Relaxed structures from a DFT study of Mg on Ga's site at the Ga core of the 30° Shockley partial in GaAs (F-43m)

They can include metastable forms and reference structures, such as a clean host or a free molecule. Learned potentials proposed many of the starting structures, and made any amorphous part.

The defect in the dipole's cell (As288Ga287Mg, charge -1), relaxed in r2SCAN:
576
Lattice="21.4436 -19.6645 0.9696 20.3312 19.6645 -0.8532 0 0 16.0337" pbc="T T T"
As 12.496 9.414 -0.368
Ga 28.723 10.224 -0.284
As 17.198 6.131 -0.186
As 24.154 6.119 -0.152
Ga 19.518 6.942 -0.152
Ga 26.46 6.933 -0.204
As 19.49 9.394 -0.164
As 26.427 9.386 -0.208
Ga 14.832 10.228 -0.235
Ga 21.806 10.207 -0.157
As 14.851 12.682 -0.21
Ga 17.264 3.682 -0.121
Ga 24.222 3.666 -0.099
As 21.806 12.661 -0.121
Ga 17.18 13.496 -0.131
Ga 24.114 13.477 -0.148
As 24.14 15.931 -0.073
Ga 22.028 0.396 0.041
As 17.244 15.95 -0.041
Ga 19.571 16.773 -0.018
As 12.97 -0.454 0.141
Ga 15.215 0.416 0.05
Ga 26.852 -2.864 0.225
As 31.526 -3.617 0.313
Ga 12.987 -2.915 0.287
Ga 10.729 -6.303 0.472
Ga 31.582 -6.061 0.462
As 10.758 -3.894 0.478
As 8.392 -7.006 0.598
Ga 6.1 -2.9 0.722
Mg 33.933 -2.799 0.853
As 6.14 -0.425 0.861
Ga 3.901 0.442 0.969
As 41.22 -0.427 1.105
Ga 38.922 0.399 1.17
As 4.219 2.885 1.206
Ga 6.58 3.69 1.267
As 34.198 -0.3 1.363
As 6.637 6.147 1.367
Ga 34.492 3.75 1.517
As 34.526 6.196 1.544
Ga 8.983 6.938 1.553
Ga 11.331 10.281 1.605
As 11.428 2.812 1.681
As 32.18 3.035 1.69
As 13.691 6.134 1.717
Ga 29.91 6.996 1.676
As 29.891 9.437 1.697
As 9.583 -0.619 1.765
Ga 13.744 3.679 1.794
Ga 27.686 3.673 1.849
As 27.624 6.131 1.791
Ga 16.02 6.948 1.802
As 16.003 9.401 1.781
As 22.963 9.387 1.842
Ga 18.326 10.216 1.838
Ga 25.272 10.2 1.805
As 25.264 12.652 1.836
As 18.435 2.855 1.907
As 25.386 2.852 1.908
Ga 20.749 3.669 1.917
As 20.682 6.121 1.86
Ga 22.995 6.934 1.852
As 18.34 12.671 1.874
Ga 20.658 13.488 1.895
As 23.22 -0.422 2.044
As 30.074 -0.403 1.951
Ga 25.525 0.397 2.004
As 20.712 15.944 1.978
Ga 23.024 16.773 1.96
As 16.278 -0.414 2.111
Ga 11.766 0.4 2.074
Ga 18.577 0.408 2.066
As 18.725 -16.793 2.217
Ga 21.033 -15.962 2.181
As 21.039 -3.686 2.186
Ga 16.408 -2.867 2.215
Ga 23.351 -2.873 2.186
As 21.104 -13.504 2.254
Ga 16.497 -12.665 2.318
Ga 23.422 -12.686 2.262
As 16.501 -10.214 2.338
As 23.446 -10.229 2.288
Ga 18.809 -9.404 2.292
Ga 25.77 -9.415 2.328
As 18.787 -6.951 2.273
As 25.762 -6.959 2.301
Ga 21.099 -6.138 2.254
As 14.116 -3.702 2.307
As 28.028 -3.678 2.281
Ga 30.354 -2.836 2.269
Ga 14.155 -6.156 2.353
Ga 28.09 -6.134 2.366
Ga 9.556 -3.007 2.409
Ga 32.201 0.695 2.368
As 30.452 -10.253 2.476
Ga 11.875 -9.439 2.47
As 11.861 -6.995 2.498
As 32.8 -6.911 2.508
Ga 7.234 -6.2 2.617
As 7.252 -3.755 2.671
Ga 7.494 0.417 2.748
Ga 35.157 -6.12 2.772
As 35.246 -3.691 2.877
Ga 37.555 -2.906 2.975
As 2.833 -0.425 2.979
Ga 0.546 0.417 3.04
As 37.791 -0.439 3.166
Ga 35.521 0.416 3.273
As 7.796 2.83 3.259
As 35.627 2.894 3.486
Ga 10.169 3.592 3.606
As 10.165 6.076 3.59
Ga 33.379 6.995 3.567
As 12.496 9.412 3.639
Ga 31.081 3.864 3.706
As 31.047 6.277 3.691
Ga 12.493 6.94 3.693
Ga 28.737 10.224 3.722
As 14.928 2.856 3.842
As 28.844 2.859 3.843
As 17.192 6.123 3.823
Ga 26.468 6.944 3.801
As 19.492 9.392 3.843
As 26.434 9.397 3.799
Ga 14.835 10.214 3.78
As 14.857 12.666 3.809
As 21.92 2.851 3.931
Ga 17.256 3.671 3.891
Ga 24.224 3.667 3.906
As 24.162 6.122 3.853
Ga 19.515 6.938 3.856
Ga 21.809 10.209 3.851
As 21.819 12.666 3.885
Ga 17.183 13.488 3.886
Ga 24.131 13.487 3.859
As 24.184 15.946 3.932
Ga 22.064 0.4 4.038
Ga 28.928 0.374 3.967
As 17.267 15.942 3.995
Ga 19.58 16.772 4.01
As 19.768 -0.419 4.06
As 26.634 -0.422 4.051
Ga 15.057 0.412 4.085
As 22.182 -16.784 4.177
Ga 24.509 -15.952 4.186
Ga 17.585 -15.95 4.242
As 17.575 -3.689 4.216
As 24.52 -3.692 4.217
Ga 19.877 -2.87 4.182
Ga 26.837 -2.868 4.247
As 12.732 -0.433 4.197
As 17.644 -13.493 4.305
As 24.583 -13.497 4.269
Ga 19.951 -12.678 4.267
Ga 26.915 -12.681 4.329
As 19.965 -10.222 4.294
As 26.951 -10.221 4.346
Ga 22.281 -9.409 4.289
As 15.326 -6.96 4.342
As 22.263 -6.955 4.268
Ga 17.629 -6.14 4.279
Ga 24.584 -6.145 4.29
Ga 12.939 -2.882 4.299
As 13.048 -10.234 4.443
Ga 15.348 -9.409 4.355
As 29.303 -6.927 4.396
As 31.678 -3.572 4.364
Ga 29.287 -9.398 4.451
Ga 10.67 -6.14 4.489
Ga 31.639 -6.051 4.477
As 10.637 -3.66 4.501
As 8.384 -6.992 4.606
Ga 6.17 -2.901 4.723
Ga 34.09 -2.856 4.846
As 6.417 -0.437 4.819
Ga 4.089 0.417 4.941
Ga 32.261 0.659 4.852
As 41.159 -0.426 5.138
Ga 38.868 0.412 5.208
As 4.248 2.874 5.204
As 34.382 -0.427 5.284
Ga 6.595 3.681 5.26
As 6.647 6.142 5.363
Ga 34.511 3.769 5.503
As 32.23 2.984 5.648
As 34.532 6.208 5.556
Ga 8.988 6.937 5.553
Ga 11.333 10.266 5.615
As 11.385 2.788 5.712
As 13.678 6.115 5.729
Ga 29.901 7.012 5.72
As 29.887 9.449 5.721
Ga 13.724 3.653 5.811
Ga 27.675 3.679 5.828
As 27.618 6.137 5.801
Ga 16.014 6.931 5.813
As 16.005 9.384 5.791
As 22.963 9.384 5.85
Ga 18.33 10.205 5.846
Ga 25.272 10.195 5.815
As 30.248 -0.349 5.943
As 18.441 2.854 5.911
As 25.377 2.854 5.918
Ga 20.753 3.669 5.923
As 20.685 6.12 5.866
Ga 22.997 6.932 5.856
As 25.26 12.646 5.85
As 18.35 12.659 5.881
Ga 20.667 13.484 5.9
Ga 18.595 0.406 6.036
Ga 25.488 0.399 6.041
As 20.734 15.94 5.985
Ga 23.043 16.78 5.958
As 16.302 -0.42 6.057
As 23.195 -0.423 6.071
As 18.719 -16.786 6.23
Ga 21.031 -15.956 6.194
As 21.034 -3.687 6.202
Ga 16.408 -2.872 6.207
Ga 23.346 -2.874 6.2
As 21.102 -13.499 6.264
Ga 16.504 -12.663 6.325
Ga 23.42 -12.676 6.272
As 23.45 -10.22 6.296
Ga 18.81 -9.403 6.304
Ga 25.778 -9.404 6.338
As 18.785 -6.951 6.288
As 25.777 -6.946 6.308
Ga 14.159 -6.16 6.347
Ga 21.097 -6.139 6.267
As 14.116 -3.707 6.284
As 28.08 -3.656 6.274
Ga 30.417 -2.786 6.287
Ga 11.625 0.388 6.271
As 16.502 -10.213 6.352
Ga 11.875 -9.441 6.446
As 11.863 -7 6.439
Ga 28.109 -6.117 6.372
As 30.453 -10.253 6.482
As 32.794 -6.926 6.53
Ga 7.229 -6.213 6.636
Ga 9.524 -3.006 6.626
As 7.228 -3.772 6.716
Ga 35.139 -6.145 6.77
As 35.183 -3.687 6.891
As 2.875 -0.417 6.919
Ga 7.35 0.438 6.949
Ga 37.534 -2.88 6.964
Ga 0.583 0.419 6.999
As 37.706 -0.417 7.209
As 9.516 -0.612 7.256
Ga 35.403 0.439 7.342
As 7.758 2.857 7.287
As 35.599 2.901 7.492
Ga 10.148 3.609 7.628
As 10.156 6.087 7.601
Ga 33.369 6.999 7.578
As 12.497 9.41 7.648
Ga 31.089 3.728 7.683
As 31.068 6.183 7.685
Ga 12.491 6.939 7.703
Ga 28.722 10.226 7.736
As 14.949 2.853 7.848
As 28.816 2.881 7.84
As 17.202 6.123 7.83
Ga 26.459 6.934 7.813
As 26.427 9.386 7.81
Ga 14.835 10.214 7.779
As 14.86 12.672 7.805
Ga 29.007 0.433 7.909
As 21.914 2.85 7.942
Ga 17.265 3.676 7.895
Ga 24.22 3.667 7.917
As 24.152 6.12 7.865
Ga 19.521 6.938 7.864
As 19.495 9.389 7.853
Ga 21.81 10.204 7.86
As 21.812 12.658 7.896
Ga 17.191 13.486 7.885
Ga 24.119 13.476 7.869
As 24.149 15.93 7.945
As 26.702 -0.411 8.028
As 17.259 15.942 7.977
Ga 19.587 16.775 8.002
As 19.723 -0.417 8.077
Ga 15.215 0.415 8.067
Ga 22.026 0.398 8.057
As 22.194 -16.784 8.178
Ga 24.52 -15.954 8.185
As 17.555 -3.685 8.226
As 24.541 -3.684 8.217
Ga 19.859 -2.868 8.189
Ga 26.866 -2.861 8.241
As 12.97 -0.455 8.158
Ga 17.578 -15.962 8.255
As 17.637 -13.502 8.316
As 24.588 -13.499 8.269
Ga 19.947 -12.683 8.278
Ga 26.922 -12.692 8.331
As 19.967 -10.226 8.302
Ga 22.283 -9.409 8.298
As 22.27 -6.954 8.275
Ga 17.615 -6.139 8.289
Ga 24.592 -6.139 8.295
Ga 12.986 -2.915 8.304
As 26.952 -10.228 8.353
Ga 15.335 -9.41 8.364
As 15.309 -6.958 8.354
As 29.297 -6.933 8.408
As 31.644 -3.583 8.394
As 13.025 -10.215 8.453
Ga 29.286 -9.405 8.46
Ga 10.729 -6.303 8.489
Ga 31.63 -6.063 8.498
As 10.757 -3.894 8.495
As 8.392 -7.004 8.617
Ga 6.107 -2.899 8.74
Ga 34.005 -2.811 8.875
As 6.142 -0.425 8.879
Ga 3.903 0.443 8.988
As 41.223 -0.425 9.122
Ga 38.928 0.406 9.187
As 4.22 2.886 9.223
As 34.167 -0.37 9.313
Ga 6.58 3.69 9.284
As 6.637 6.146 9.384
Ga 34.49 3.741 9.534
As 34.524 6.187 9.56
Ga 8.982 6.935 9.569
Ga 11.332 10.258 9.627
As 11.428 2.811 9.697
As 32.19 2.99 9.7
As 13.691 6.13 9.733
Ga 29.908 6.994 9.696
As 29.89 9.435 9.716
As 9.584 -0.62 9.783
Ga 13.744 3.677 9.811
As 27.622 6.132 9.809
Ga 16.023 6.938 9.816
As 16.009 9.388 9.791
Ga 25.272 10.2 9.823
As 18.435 2.854 9.925
As 25.383 2.853 9.924
Ga 20.748 3.668 9.935
Ga 27.683 3.673 9.866
As 20.682 6.12 9.878
Ga 22.995 6.933 9.87
As 22.964 9.386 9.861
Ga 18.331 10.21 9.853
As 18.347 12.665 9.89
As 25.265 12.652 9.855
Ga 20.664 13.485 9.91
As 30.043 -0.414 9.969
Ga 25.519 0.399 10.02
As 20.722 15.94 9.994
Ga 23.033 16.773 9.976
As 16.277 -0.414 10.128
As 23.216 -0.422 10.058
Ga 11.767 0.399 10.091
Ga 18.577 0.407 10.083
As 18.728 -16.792 10.235
Ga 21.038 -15.961 10.198
As 21.034 -3.688 10.199
Ga 16.406 -2.867 10.232
Ga 23.345 -2.874 10.195
As 21.104 -13.504 10.271
Ga 16.495 -12.673 10.335
Ga 23.423 -12.686 10.279
As 23.448 -10.229 10.304
Ga 18.807 -9.408 10.308
Ga 25.773 -9.414 10.345
As 18.785 -6.955 10.289
As 25.766 -6.958 10.316
Ga 21.096 -6.14 10.269
As 14.114 -3.702 10.324
As 28.05 -3.679 10.289
Ga 30.381 -2.83 10.331
As 16.499 -10.221 10.355
Ga 14.154 -6.156 10.37
Ga 28.094 -6.134 10.386
Ga 9.558 -3.007 10.427
Ga 32.172 0.646 10.405
As 30.45 -10.256 10.495
Ga 11.873 -9.437 10.489
As 11.859 -6.994 10.516
As 32.795 -6.933 10.542
Ga 7.234 -6.198 10.635
As 7.255 -3.754 10.691
Ga 35.142 -6.152 10.768
As 35.191 -3.696 10.845
Ga 7.494 0.416 10.765
Ga 37.548 -2.897 10.96
As 2.832 -0.425 10.996
Ga 0.544 0.417 11.06
As 37.787 -0.441 11.176
Ga 35.498 0.352 11.292
As 7.796 2.829 11.276
As 35.613 2.849 11.49
Ga 10.169 3.59 11.623
As 10.164 6.073 11.607
Ga 33.376 6.989 11.583
Ga 31.086 3.837 11.717
As 31.049 6.256 11.702
Ga 12.493 6.934 11.711
As 12.495 9.403 11.659
Ga 28.735 10.225 11.739
As 17.192 6.123 11.841
Ga 26.467 6.944 11.819
As 26.433 9.397 11.817
Ga 14.835 10.204 11.779
As 14.86 12.652 11.801
As 14.928 2.856 11.86
As 21.919 2.851 11.949
As 28.84 2.855 11.858
Ga 17.256 3.671 11.909
Ga 24.223 3.667 11.924
As 24.161 6.121 11.871
Ga 19.514 6.938 11.874
As 19.492 9.392 11.861
Ga 21.809 10.209 11.868
As 21.819 12.665 11.903
Ga 17.182 13.486 11.895
Ga 24.131 13.486 11.876
Ga 28.912 0.371 11.995
As 17.252 15.94 11.989
As 24.185 15.946 11.95
Ga 19.57 16.769 12.009
As 19.767 -0.419 12.077
As 26.622 -0.427 12.065
Ga 15.058 0.412 12.102
Ga 22.063 0.4 12.055
As 22.183 -16.785 12.195
Ga 24.51 -15.954 12.204
As 17.574 -3.69 12.232
As 24.508 -3.698 12.22
Ga 19.876 -2.871 12.197
Ga 26.82 -2.875 12.245
As 12.733 -0.433 12.215
Ga 17.574 -15.971 12.259
As 17.635 -13.509 12.322
As 24.582 -13.499 12.286
Ga 19.944 -12.688 12.284
Ga 26.914 -12.685 12.347
As 19.96 -10.23 12.309
Ga 22.276 -9.415 12.304
As 22.258 -6.961 12.283
Ga 24.578 -6.15 12.303
Ga 17.628 -6.142 12.295
Ga 12.94 -2.882 12.317
As 26.948 -10.225 12.363
Ga 15.346 -9.413 12.371
As 15.325 -6.963 12.358
As 29.297 -6.934 12.416
As 31.657 -3.584 12.407
As 13.046 -10.239 12.458
Ga 29.284 -9.405 12.472
Ga 10.67 -6.139 12.507
Ga 31.633 -6.064 12.51
As 10.638 -3.659 12.52
As 8.384 -6.991 12.624
Ga 6.17 -2.9 12.742
As 6.416 -0.437 12.836
Ga 34.067 -2.875 12.873
Ga 32.257 0.624 12.89
Ga 4.088 0.415 12.958
As 41.148 -0.428 13.152
Ga 38.853 0.403 13.241
As 4.247 2.872 13.221
As 34.381 -0.448 13.328
Ga 6.594 3.678 13.277
As 6.645 6.138 13.38
Ga 34.507 3.752 13.51
As 34.529 6.195 13.566
Ga 8.986 6.933 13.57
Ga 11.328 10.265 13.633
As 11.385 2.788 13.729
As 32.227 2.96 13.665
As 13.678 6.116 13.748
Ga 29.903 7.007 13.729
As 29.888 9.445 13.733
Ga 13.724 3.654 13.829
Ga 27.674 3.677 13.846
As 27.618 6.135 13.817
Ga 16.012 6.938 13.829
As 15.999 9.393 13.806
Ga 25.27 10.196 13.832
As 18.441 2.855 13.93
As 25.377 2.851 13.935
Ga 20.752 3.669 13.942
As 20.684 6.121 13.884
Ga 22.996 6.932 13.875
As 22.962 9.385 13.868
Ga 18.325 10.21 13.861
As 25.258 12.646 13.868
As 18.342 12.665 13.897
Ga 20.66 13.486 13.914
As 30.229 -0.375 13.957
As 20.72 15.942 13.995
Ga 23.032 16.779 13.972
As 16.303 -0.42 14.075
As 23.193 -0.425 14.088
Ga 18.595 0.407 14.055
Ga 25.487 0.396 14.061
As 18.713 -16.793 14.248
Ga 21.026 -15.961 14.21
As 21.034 -3.689 14.217
Ga 16.41 -2.872 14.225
Ga 23.345 -2.876 14.213
As 21.097 -13.504 14.281
Ga 16.5 -12.669 14.341
Ga 23.415 -12.681 14.288
As 23.443 -10.226 14.312
Ga 18.808 -9.406 14.32
As 18.784 -6.953 14.304
As 25.762 -6.957 14.322
Ga 21.095 -6.142 14.283
As 14.118 -3.707 14.302
As 28.021 -3.673 14.27
Ga 30.338 -2.824 14.311
Ga 11.625 0.388 14.288
As 16.5 -10.218 14.367
Ga 25.769 -9.413 14.355
Ga 14.159 -6.16 14.364
Ga 28.09 -6.131 14.388
As 30.45 -10.26 14.501
Ga 11.875 -9.443 14.462
As 11.864 -7.001 14.456
As 32.794 -6.933 14.552
Ga 9.523 -3.005 14.644
Ga 7.227 -6.212 14.653
As 7.226 -3.772 14.735
Ga 35.152 -6.154 14.756
As 35.194 -3.739 14.851
As 2.87 -0.418 14.934
Ga 37.504 -2.903 14.96
Ga 0.576 0.415 15.015
Ga 7.35 0.437 14.966
As 37.686 -0.43 15.232
As 9.516 -0.612 15.273
As 7.757 2.856 15.305
Ga 35.39 0.459 15.409
As 35.604 2.919 15.503
Ga 10.147 3.61 15.646
As 10.155 6.087 15.619
Ga 33.372 6.996 15.591
Ga 31.085 3.734 15.696
As 31.068 6.187 15.696
Ga 12.49 6.944 15.721
Ga 29.014 0.429 15.933
As 14.949 2.854 15.866
As 28.817 2.878 15.856
As 26.705 -0.413 16.046
As 21.916 2.849 15.96
As 19.724 -0.417 16.095
As 22.188 -16.788 16.194
Ga 24.515 -15.96 16.202
As 17.558 -3.685 16.243
As 24.531 -3.687 16.235
Ga 19.863 -2.868 16.208
Ga 17.579 -15.953 16.272
As 17.639 -13.495 16.333
As 24.581 -13.506 16.285
Ga 19.948 -12.68 16.296
Ga 26.914 -12.701 16.348
As 19.967 -10.224 16.319
Ga 22.282 -9.409 16.315
As 22.267 -6.955 16.293
Ga 17.617 -6.139 16.306
Ga 24.588 -6.141 16.313
As 26.939 -10.242 16.369
Ga 15.336 -9.41 16.38
As 15.31 -6.957 16.37
As 29.27 -6.962 16.421
As 13.027 -10.217 16.467
Ga 29.269 -9.423 16.477
